Relaxed surfaces of MgSiAl6P8 (Pm)

Miller indices refer to the conventional cell with roughly a = 6.3 Å, b = 7.8 Å, c = 6.7 Å, beta = 90.1°. A slab's termination, or an adsorbate's site, needn't be the most stable one. Unless it was free, the lattice is the bulk crystal's, which may come from another functional.

A (001) slab (12 Al, 2 Mg, 16 P and 2 Si atoms), relaxed in r2SCAN with the first 16 atoms held:
32
Lattice="6.3404 0 0 0 7.8133 0 0 0 25.6271" pbc="T T F"
P 3.957 1.963 10.582
Al 6.329 1.989 10.557
Al 6.329 5.824 10.557
P 3.957 5.85 10.582
P 0.806 0 11.461
Al 3.138 0 11.67
Al 3.208 3.907 11.697
P 0.791 3.907 11.792
Mg 6.34 0 13.835
P 3.827 0 13.917
Si 0.041 3.907 13.945
P 4.079 3.907 13.922
Al 3.177 1.965 15.019
P 0.794 2.102 15.009
P 0.794 5.712 15.009
Al 3.177 5.848 15.019
P 3.598 0 6.997
P 4.054 3.907 7.228
Mg 5.99 0 7.429
Si 6.094 3.907 7.849
Al 3.256 1.898 8.285
P 0.823 2.069 8.308
P 0.823 5.744 8.308
Al 3.256 5.916 8.285
Al 0.072 2.041 17.303
P 3.983 1.981 17.282
Al 0.072 5.773 17.303
P 3.983 5.832 17.282
Al 2.855 0 17.808
Al 2.785 3.907 17.883
P 0.682 0 18.336
P 0.663 3.907 18.625

A (001) slab (12 Al, 2 Mg, 16 P and 2 Si atoms), relaxed in r2SCAN with the first 16 atoms held:
32
Lattice="6.3404 0 0 0 7.8133 0 0 0 25.4567" pbc="T T F"
Mg 6.34 0 10.438
P 3.827 0 10.52
Si 0.041 3.907 10.548
P 4.079 3.907 10.525
Al 3.177 1.965 11.622
P 0.794 2.102 11.612
P 0.794 5.712 11.612
Al 3.177 5.848 11.622
Al 6.331 1.989 13.835
Al 6.331 5.824 13.835
P 3.958 1.963 13.86
P 3.958 5.85 13.86
P 0.807 0 14.739
Al 3.14 0 14.947
Al 3.209 3.907 14.974
P 0.792 3.907 15.07
P 3.849 1.97 7.03
P 3.849 5.844 7.03
Al 6.002 1.935 7.654
Al 6.002 5.878 7.654
P 0.847 0 7.993
Al 3.229 0 8.209
Al 3.29 3.907 8.23
P 0.809 3.907 8.391
Mg 0.075 0 17.167
P 3.867 0 17.233
P 4.094 3.907 17.22
Si 0.125 3.907 17.289
Al 2.824 1.99 17.797
Al 2.824 5.824 17.797
P 0.676 2.104 18.447
P 0.676 5.71 18.447

A (011) slab (18 Al, 3 Mg, 24 P and 3 Si atoms), relaxed in r2SCAN with the first 18 atoms held:
48
Lattice="6.3404 0 0 0.0016 10.2762 0 0 0 28.6957" pbc="T T F"
P 3.827 0.736 11.386
Al 3.209 6.599 12.235
P 0.792 6.662 12.308
Al 6.331 4.401 12.614
P 3.958 4.398 12.65
Al 3.178 10.234 13.5
P 0.796 10.123 13.581
P 4.081 8.045 13.927
Si 0.043 8.06 13.945
P 0.807 3.476 14.594
Al 3.14 3.612 14.752
P 3.958 1.413 15.2
Al 6.331 1.377 15.198
P 0.796 7.379 15.926
Al 3.178 7.281 16.023
Mg 0.001 5.018 16.398
P 3.829 5.071 16.461
Al 3.209 0.659 17.31
P 0.747 2.376 7.162
P 3.91 10.207 7.433
Al 2.96 1.972 7.728
Al 6.073 0.433 7.992
P 0.702 5.853 8.295
P 4.102 3.702 8.835
Si 0.107 3.757 8.825
Al 2.901 5.705 8.926
P 0.808 9.384 9.5
Al 3.153 9.597 9.613
Al 0.011 7.258 10.097
P 3.962 7.38 10.097
P 0.788 3.072 10.831
Al 3.171 2.94 10.997
Mg 0.018 0.686 11.365
P 0.787 0.745 17.363
P 3.948 8.729 17.725
Al 6.324 8.774 17.692
P 0.807 4.155 18.626
Al 3.196 4.359 18.66
P 4.07 2.119 18.998
Si 0.05 2.09 19.097
P 0.824 7.85 19.673
Al 6.034 5.847 19.758
Al 3.205 7.907 19.929
P 3.888 5.698 20.429
Al 2.925 0.881 20.714
P 0.759 1.551 21.094
Mg 6.074 9.556 21.196
P 3.688 9.303 21.739

A (012) slab (24 Al, 4 Mg, 32 P and 4 Si atoms), relaxed in r2SCAN with the first 24 atoms held:
64
Lattice="6.3404 0 0 0.0016 16.9924 0 0 0 26.0596" pbc="T T F"
P 3.957 0.94 10.99
Al 6.329 0.954 10.957
P 0.791 3.203 11.339
Al 3.208 3.165 11.251
Mg 6.34 7.598 11.683
P 3.827 7.63 11.759
P 0.794 9.992 11.938
Al 3.177 9.87 12.001
P 3.958 14.322 12.532
Al 6.331 14.288 12.519
P 0.807 16.473 12.57
Al 3.14 16.555 12.761
Si 0.041 4.049 13.319
P 4.079 4.04 13.298
Al 3.177 6.256 13.544
P 0.794 6.127 13.589
Al 6.331 10.762 14.026
P 3.958 10.747 14.059
Al 3.209 12.972 14.32
P 0.792 13.01 14.408
P 3.827 0.445 14.828
Mg 6.34 0.413 14.752
P 0.794 2.807 15.007
Al 3.177 2.685 15.07
P 4.111 1.325 7.108
P 0.76 3.607 7.318
Si 6.162 1.698 7.744
P 3.914 8.063 7.745
Al 2.988 3.18 7.883
P 0.774 10.471 8.219
Al 6.083 8.386 8.399
P 3.639 14.695 8.436
Al 3.008 9.961 8.637
P 0.847 0.138 8.839
Mg 6.04 14.846 8.846
Al 3.29 16.918 8.922
Al 6.34 4.487 9.44
P 0.822 6.665 9.448
P 3.959 4.559 9.459
Al 3.166 6.833 9.639
Si 0.069 11.221 10.228
P 4.09 11.276 10.232
Al 3.184 13.539 10.402
P 0.788 13.318 10.501
P 3.974 7.162 15.587
Al 0.029 7.051 15.675
P 0.791 9.278 15.652
Al 3.133 9.407 15.934
P 4.083 13.836 16.384
Si 0.065 13.791 16.463
P 0.813 15.914 16.637
Al 3.205 16.063 16.677
Al 2.835 5.64 16.93
P 3.997 3.61 17.123
Al 0.079 3.716 17.131
P 0.705 5.925 17.621
Mg 6.114 10.471 17.623
Al 2.932 12.163 17.667
P 3.714 10.088 18.082
Al 6.095 0.303 18.184
P 0.765 12.686 18.222
Al 2.949 1.891 18.34
P 3.927 16.86 18.773
P 0.76 2.252 18.854

A (021) slab (24 Al, 4 Mg, 32 P and 4 Si atoms), relaxed in r2SCAN with the first 32 atoms held:
64
Lattice="6.3404 0 0 0.0033 15.4679 0 0 0 25.7165" pbc="T T F"
P 0.794 2.982 10.532
P 0.809 14.326 10.553
Al 3.177 2.921 10.655
Al 3.209 6.795 10.672
P 0.792 6.878 10.72
Al 3.178 10.644 10.675
Al 3.142 14.506 10.659
P 0.796 10.566 10.788
Mg 6.34 0.907 11.752
P 3.827 0.977 11.794
Al 6.331 4.843 11.751
P 3.958 4.852 11.787
Si 0.043 8.736 11.808
P 4.081 8.716 11.796
Al 6.332 12.541 11.813
P 3.96 12.576 11.803
P 0.807 4.619 13.925
P 0.796 8.743 13.903
Al 3.177 0.936 14.046
Al 3.14 4.799 14.03
Al 3.178 8.682 14.026
Al 3.211 12.556 14.044
P 0.794 12.638 14.092
P 0.794 0.859 14.159
Mg 6.341 6.667 15.124
Al 6.332 10.604 15.123
Al 6.331 2.834 15.185
P 3.958 2.869 15.175
P 3.829 6.738 15.165
P 3.96 10.612 15.158
Si 0.044 14.496 15.179
P 4.082 14.477 15.168
P 0.676 12.745 6.851
P 0.669 8.558 6.963
P 0.694 4.788 7.249
P 0.705 1.101 7.26
Al 2.708 12.62 7.736
Al 2.901 0.975 7.85
Al 2.732 8.732 7.76
Al 2.89 4.859 7.855
Mg 0.063 10.684 8.206
Al 0.091 14.457 8.294
Si 0.122 2.945 8.397
P 4.107 2.924 8.401
Al 0.083 6.83 8.363
P 3.985 6.82 8.417
P 3.836 10.676 8.403
P 4.001 14.493 8.404
P 0.827 10.418 17.311
P 0.82 14.505 17.297
Al 3.299 2.8 17.45
P 0.831 2.928 17.476
Al 3.276 6.78 17.454
Al 3.213 10.606 17.482
Al 3.264 14.391 17.482
P 0.854 6.616 17.658
Al 5.984 0.93 17.968
Si 6.077 4.794 17.979
Al 5.975 8.596 18.023
Mg 6.027 12.437 18.271
P 4.028 4.778 18.56
P 3.861 0.902 18.683
P 3.844 8.656 18.708
P 3.644 12.507 18.755

A (023) slab (36 Al, 6 Mg, 48 P and 6 Si atoms), relaxed in r2SCAN with the first 48 atoms held:
96
Lattice="6.3404 0 0 0.0033 26.9747 0 0 0 25.9645" pbc="T T F"
P 0.807 9.438 10.863
Mg 6.34 0.52 10.992
Al 3.177 2.813 11.049
P 0.794 2.927 10.973
Al 3.14 9.541 11.045
Al 6.332 20.812 11.027
P 3.827 0.56 11.064
P 3.958 7.297 11.071
Al 6.331 7.262 11.062
Si 0.043 14.062 11.088
P 4.081 14.051 11.069
P 0.796 16.157 11.12
Al 3.178 16.281 11.061
P 3.96 20.801 11.062
Al 3.211 23.042 11.068
P 0.794 23.089 11.151
P 0.809 19.531 12.797
Mg 0.001 10.613 12.926
P 0.796 13.02 12.906
P 3.958 3.919 12.995
Al 6.331 3.93 12.96
Al 3.209 6.16 13.001
P 3.829 10.653 12.997
Al 3.178 12.906 12.983
P 3.96 17.39 13.004
Al 6.332 17.355 12.996
Al 3.142 19.634 12.978
P 4.082 24.143 13.002
Si 0.044 24.154 13.022
Al 3.18 26.373 12.994
P 0.792 6.207 13.084
P 0.797 26.25 13.053
P 0.807 2.649 14.73
P 0.797 23.113 14.84
P 3.958 0.508 14.938
Al 6.331 0.473 14.929
Al 3.14 2.752 14.911
P 4.081 7.261 14.935
Al 3.178 9.491 14.927
P 3.96 14.012 14.928
Al 6.332 14.022 14.893
Al 3.211 16.252 14.934
Mg 0.002 20.705 14.859
P 3.83 20.746 14.93
Al 3.18 22.999 14.916
Si 0.043 7.272 14.955
P 0.796 9.368 14.987
P 0.794 16.3 15.018
P 3.905 0.517 7.027
P 0.764 23.009 7.124
P 0.746 2.987 7.229
P 4.115 20.707 7.177
Al 6.069 0.926 7.653
Al 2.958 2.474 7.691
Al 2.99 22.636 7.733
Si 6.164 21.156 7.763
P 0.816 26.31 8.877
P 0.686 6.176 9.023
P 3.89 10.564 9.001
P 3.629 17.25 8.963
P 0.851 19.736 9.026
Si 0.114 4.016 9.142
P 4.104 3.966 9.092
Al 3.295 19.517 9.145
Al 6.342 24.135 9.116
P 3.961 24.213 9.122
Al 3.16 26.482 9.053
P 0.748 13.062 9.183
Mg 6.036 17.466 9.299
Al 2.886 5.908 9.588
Al 6.053 11.007 9.603
Al 2.975 12.551 9.648
Al 2.911 5.726 16.376
Al 5.995 10.809 16.403
Al 2.801 26.139 16.443
Mg 6.106 4.066 16.548
P 0.809 12.772 16.701
P 0.748 6.337 16.827
Al 0.066 24.278 16.835
Al 3.194 12.761 16.916
P 4.074 17.344 16.888
P 0.804 19.444 16.904
Al 3.196 19.587 16.928
P 3.984 24.158 16.851
P 3.701 3.698 16.975
P 3.842 10.482 16.952
Si 0.056 17.308 16.967
P 0.662 26.541 17.017
Al 2.911 15.797 18.324
Al 6.085 20.997 18.274
Al 2.936 22.584 18.253
Mg 6.059 14.169 18.498
P 0.748 23.017 18.711
P 0.756 16.417 18.839
P 3.917 20.63 18.914
P 3.676 13.783 18.969
